Relaxed structures from a DFT study of CH2C(O)CHCCHC adsorbed on Rh(111)

They can include metastable forms and reference structures, such as a clean host or a free molecule. Learned potentials proposed many of the starting structures, and made any amorphous part.

A slab (C6H4ORh64), relaxed in rev-vdW-DF2 with the first 32 atoms held:
75
Lattice="10.7803 0 0 -5.3901 9.336 0 0 0 22.5" pbc="T T F"
Rh 0 1.556 6
Rh 2.695 1.556 6
Rh 5.39 1.556 6
Rh 8.085 1.556 6
Rh -1.347 3.89 6
Rh 1.347 3.89 6
Rh 4.043 3.89 6
Rh 6.738 3.89 6
Rh -2.695 6.224 6
Rh 0 6.224 6
Rh 2.695 6.224 6
Rh 5.39 6.224 6
Rh -4.043 8.558 6
Rh -1.348 8.558 6
Rh 1.348 8.558 6
Rh 4.043 8.558 6
Rh 1.347 0.778 8.2
Rh 4.043 0.778 8.2
Rh 6.738 0.778 8.2
Rh 9.433 0.778 8.2
Rh 0 3.112 8.2
Rh 2.695 3.112 8.2
Rh 5.39 3.112 8.2
Rh 8.085 3.112 8.2
Rh -1.347 5.446 8.2
Rh 1.347 5.446 8.2
Rh 4.043 5.446 8.2
Rh 6.738 5.446 8.2
Rh -2.695 7.78 8.2
Rh 0 7.78 8.2
Rh 2.695 7.78 8.2
Rh 5.39 7.78 8.2
Rh 4.045 2.344 10.348
Rh -0.019 4.658 10.348
Rh -0.001 0.026 10.388
Rh 2.69 0.003 10.365
Rh 5.394 0.012 10.361
Rh 8.085 0.032 10.396
Rh 1.333 2.34 10.355
Rh 6.734 2.343 10.381
Rh 9.419 2.329 10.42
Rh 8.07 4.65 10.379
Rh 2.694 4.653 10.376
Rh 5.386 4.662 10.377
Rh -1.357 6.999 10.354
Rh 1.346 7.007 10.364
Rh 4.036 7.012 10.369
Rh 6.723 7.006 10.357
Rh 2.75 1.479 12.545
Rh 5.399 1.526 12.534
Rh -1.367 3.936 12.52
Rh -2.698 6.244 12.516
Rh -0.009 6.234 12.539
Rh 2.685 6.248 12.541
Rh 5.359 6.244 12.522
Rh -4.04 8.524 12.525
Rh -1.336 8.515 12.514
Rh 1.35 8.542 12.519
Rh 4.056 8.575 12.541
Rh 4.018 3.928 12.631
Rh 6.725 3.946 12.613
Rh 1.336 3.986 12.586
Rh 0.019 1.574 12.707
Rh 8.093 1.556 12.68
C 1.461 2.459 13.788
C 3.895 2.648 14.204
C 5.137 1.989 14.597
C 2.602 2.136 14.615
C 6.475 2.63 14.63
O 7.53 1.834 14.668
C 6.654 4.053 14.744
H 7.635 4.369 15.113
H 5.806 4.647 15.094
H 5.077 1.069 15.197
H 2.521 1.42 15.444

A slab (C6H4ORh64), relaxed in rev-vdW-DF2 with the first 32 atoms held:
75
Lattice="10.7803 0 0 -5.3901 9.336 0 0 0 22.5" pbc="T T F"
Rh 0 1.556 6
Rh 2.695 1.556 6
Rh 5.39 1.556 6
Rh 8.085 1.556 6
Rh -1.347 3.89 6
Rh 1.347 3.89 6
Rh 4.043 3.89 6
Rh 6.738 3.89 6
Rh -2.695 6.224 6
Rh 0 6.224 6
Rh 2.695 6.224 6
Rh 5.39 6.224 6
Rh -4.043 8.558 6
Rh -1.348 8.558 6
Rh 1.348 8.558 6
Rh 4.043 8.558 6
Rh 1.347 0.778 8.2
Rh 4.043 0.778 8.2
Rh 6.738 0.778 8.2
Rh 9.433 0.778 8.2
Rh 0 3.112 8.2
Rh 2.695 3.112 8.2
Rh 5.39 3.112 8.2
Rh 8.085 3.112 8.2
Rh -1.347 5.446 8.2
Rh 1.347 5.446 8.2
Rh 4.043 5.446 8.2
Rh 6.738 5.446 8.2
Rh -2.695 7.78 8.2
Rh 0 7.78 8.2
Rh 2.695 7.78 8.2
Rh 5.39 7.78 8.2
Rh 2.681 0.001 10.355
Rh 5.387 0 10.356
Rh 8.086 0.002 10.365
Rh 10.77 0.002 10.362
Rh 1.337 2.334 10.35
Rh 4.04 2.349 10.36
Rh -1.349 2.352 10.373
Rh 6.737 2.356 10.375
Rh -0.006 4.665 10.356
Rh 2.696 4.678 10.372
Rh 5.399 4.685 10.402
Rh 8.082 4.67 10.376
Rh -1.369 7.001 10.368
Rh 1.348 7.001 10.378
Rh 4.042 6.992 10.402
Rh 6.725 6.999 10.385
Rh -0.001 1.589 12.525
Rh 2.686 1.574 12.529
Rh 5.384 1.552 12.513
Rh 8.112 1.563 12.521
Rh 4.056 3.868 12.531
Rh -4.065 8.611 12.521
Rh -1.368 8.624 12.516
Rh 1.349 8.62 12.531
Rh 4.021 8.562 12.531
Rh -1.324 3.901 12.644
Rh 1.391 3.858 12.598
Rh 6.734 3.863 12.558
Rh -2.711 6.291 12.568
Rh -0.044 6.331 12.566
Rh 2.691 6.217 12.731
Rh 5.373 6.256 12.674
C 1.251 5.353 13.834
C -1.188 5.207 14.216
O 6.881 4.011 14.587
C 0.111 5.703 14.636
C 7.037 5.309 14.652
C -2.398 5.897 14.651
C 5.847 6.152 14.768
H 6.02 7.166 15.147
H 4.992 5.643 15.227
H -2.28 6.816 15.242
H 0.192 6.421 15.464

A slab (C6H4ORh64), relaxed in rev-vdW-DF2 with the first 32 atoms held:
75
Lattice="10.7803 0 0 -5.3901 9.336 0 0 0 22.5" pbc="T T F"
Rh 0 1.556 6
Rh 2.695 1.556 6
Rh 5.39 1.556 6
Rh 8.085 1.556 6
Rh -1.347 3.89 6
Rh 1.347 3.89 6
Rh 4.043 3.89 6
Rh 6.738 3.89 6
Rh -2.695 6.224 6
Rh 0 6.224 6
Rh 2.695 6.224 6
Rh 5.39 6.224 6
Rh -4.043 8.558 6
Rh -1.348 8.558 6
Rh 1.348 8.558 6
Rh 4.043 8.558 6
Rh 1.347 0.778 8.2
Rh 4.043 0.778 8.2
Rh 6.738 0.778 8.2
Rh 9.433 0.778 8.2
Rh 0 3.112 8.2
Rh 2.695 3.112 8.2
Rh 5.39 3.112 8.2
Rh 8.085 3.112 8.2
Rh -1.347 5.446 8.2
Rh 1.347 5.446 8.2
Rh 4.043 5.446 8.2
Rh 6.738 5.446 8.2
Rh -2.695 7.78 8.2
Rh 0 7.78 8.2
Rh 2.695 7.78 8.2
Rh 5.39 7.78 8.2
Rh 9.413 2.324 10.346
Rh 2.702 0.007 10.364
Rh 10.767 0.004 10.356
Rh 1.35 2.317 10.375
Rh 4.039 2.32 10.384
Rh 6.719 2.314 10.381
Rh -0.004 4.672 10.363
Rh 2.685 4.677 10.368
Rh 5.373 4.671 10.359
Rh 8.076 4.669 10.352
Rh -1.345 7.016 10.365
Rh 1.346 7.019 10.375
Rh 4.041 7.025 10.384
Rh 6.733 7.007 10.369
Rh 0.003 9.335 10.388
Rh 2.685 9.332 10.402
Rh 8.056 1.597 12.518
Rh -1.361 3.899 12.538
Rh 1.332 3.908 12.54
Rh 4 3.909 12.523
Rh 6.736 3.912 12.514
Rh -2.686 6.184 12.515
Rh 0.003 6.205 12.514
Rh 2.697 6.244 12.539
Rh 5.387 6.186 12.524
Rh 5.379 1.617 12.56
Rh -0.023 1.653 12.576
Rh -4.005 8.48 12.559
Rh -1.329 8.524 12.584
Rh 2.657 1.581 12.652
Rh 1.351 8.545 12.69
Rh 4.028 8.566 12.692
C 0.045 0.124 13.776
C 2.457 0.285 14.221
O 5.17 1.465 14.581
C -4.232 9.139 14.631
C 5.007 0.167 14.654
C -1.727 8.922 14.656
C 0.81 8.663 14.768
H 0.64 7.649 15.151
H -1.85 7.999 15.238
H 1.662 9.176 15.23
H -4.334 8.429 15.463

A slab (C6H4ORh64), relaxed in rev-vdW-DF2 with the first 32 atoms held:
75
Lattice="10.7803 0 0 -5.3901 9.336 0 0 0 22.5" pbc="T T F"
Rh 0 1.556 6
Rh 2.695 1.556 6
Rh 5.39 1.556 6
Rh 8.085 1.556 6
Rh -1.347 3.89 6
Rh 1.347 3.89 6
Rh 4.043 3.89 6
Rh 6.738 3.89 6
Rh -2.695 6.224 6
Rh 0 6.224 6
Rh 2.695 6.224 6
Rh 5.39 6.224 6
Rh -4.043 8.558 6
Rh -1.348 8.558 6
Rh 1.348 8.558 6
Rh 4.043 8.558 6
Rh 1.347 0.778 8.2
Rh 4.043 0.778 8.2
Rh 6.738 0.778 8.2
Rh 9.433 0.778 8.2
Rh 0 3.112 8.2
Rh 2.695 3.112 8.2
Rh 5.39 3.112 8.2
Rh 8.085 3.112 8.2
Rh -1.347 5.446 8.2
Rh 1.347 5.446 8.2
Rh 4.043 5.446 8.2
Rh 6.738 5.446 8.2
Rh -2.695 7.78 8.2
Rh 0 7.78 8.2
Rh 2.695 7.78 8.2
Rh 5.39 7.78 8.2
Rh -1.345 2.332 10.349
Rh 2.685 0.003 10.364
Rh 5.387 0.008 10.374
Rh 8.089 0.005 10.355
Rh 1.349 2.33 10.367
Rh 4.05 2.349 10.417
Rh 6.726 2.334 10.38
Rh 0.002 4.662 10.354
Rh 2.704 4.66 10.389
Rh 5.371 4.669 10.396
Rh 8.068 4.667 10.36
Rh -1.356 7.007 10.358
Rh 1.352 6.996 10.359
Rh 4.038 7.006 10.37
Rh 6.71 6.996 10.375
Rh 5.375 9.33 10.369
Rh -0.027 1.548 12.522
Rh 2.699 1.549 12.537
Rh -1.359 3.879 12.521
Rh 1.306 3.866 12.529
Rh 6.746 3.926 12.529
Rh -2.691 6.23 12.522
Rh -0.057 6.196 12.511
Rh 2.638 6.213 12.528
Rh -1.414 8.549 12.529
Rh -4.067 8.582 12.527
Rh 8.093 1.61 12.603
Rh 5.42 6.255 12.619
Rh 1.269 8.487 12.56
Rh 4.033 8.577 12.64
Rh 5.39 1.557 12.748
Rh 4.027 3.895 12.658
C 6.873 0.74 13.842
C 2.848 8.035 14.208
C 4.094 5.774 14.633
C 2.882 6.628 14.6
C 1.756 8.901 14.63
O 3.923 4.465 14.668
C 5.422 6.32 14.745
H 6.175 5.62 15.121
H 5.517 7.347 15.11
H 2.047 6.228 15.193
H 1.097 8.599 15.456

A slab (C6H4ORh64), relaxed in rev-vdW-DF2 with the first 32 atoms held:
75
Lattice="10.7803 0 0 -5.3901 9.336 0 0 0 22.5" pbc="T T F"
Rh 0 1.556 6
Rh 2.695 1.556 6
Rh 5.39 1.556 6
Rh 8.085 1.556 6
Rh -1.347 3.89 6
Rh 1.347 3.89 6
Rh 4.043 3.89 6
Rh 6.738 3.89 6
Rh -2.695 6.224 6
Rh 0 6.224 6
Rh 2.695 6.224 6
Rh 5.39 6.224 6
Rh -4.043 8.558 6
Rh -1.348 8.558 6
Rh 1.348 8.558 6
Rh 4.043 8.558 6
Rh 1.347 0.778 8.2
Rh 4.043 0.778 8.2
Rh 6.738 0.778 8.2
Rh 9.433 0.778 8.2
Rh 0 3.112 8.2
Rh 2.695 3.112 8.2
Rh 5.39 3.112 8.2
Rh 8.085 3.112 8.2
Rh -1.347 5.446 8.2
Rh 1.347 5.446 8.2
Rh 4.043 5.446 8.2
Rh 6.738 5.446 8.2
Rh -2.695 7.78 8.2
Rh 0 7.78 8.2
Rh 2.695 7.78 8.2
Rh 5.39 7.78 8.2
Rh 2.701 0.005 10.358
Rh 5.401 0.004 10.394
Rh 8.069 0.007 10.381
Rh 1.344 2.334 10.357
Rh 4.061 2.335 10.379
Rh 6.734 2.336 10.389
Rh 9.411 2.327 10.377
Rh -0.013 4.664 10.362
Rh 2.702 4.66 10.37
Rh 5.397 4.668 10.359
Rh 8.067 4.656 10.387
Rh -1.358 7.002 10.361
Rh 1.349 7.013 10.378
Rh 4.036 7.002 10.357
Rh 6.742 6.991 10.362
Rh 5.383 9.335 10.352
Rh 2.659 1.544 12.526
Rh 0.026 1.563 12.516
Rh -1.345 3.896 12.539
Rh 1.323 3.894 12.529
Rh -2.681 6.225 12.528
Rh -0.019 6.211 12.519
Rh 2.658 6.224 12.511
Rh -1.377 8.547 12.526
Rh -4.03 8.567 12.523
Rh 4.07 8.555 12.51
Rh 5.354 1.511 12.632
Rh 3.965 3.88 12.588
Rh 5.381 6.332 12.591
Rh 1.351 8.522 12.593
Rh 8.163 1.54 12.657
Rh 6.776 3.841 12.737
C 5.313 4.881 13.774
C 5.807 2.8 14.275
C 4.875 3.842 14.636
O 1.714 8.735 14.622
C 7.188 0.713 14.669
C 5.921 1.465 14.725
C 8.449 1.383 14.783
H 9.305 0.751 15.038
H 8.461 2.388 15.212
H 5.148 1.033 15.376
H 4.226 3.902 15.517
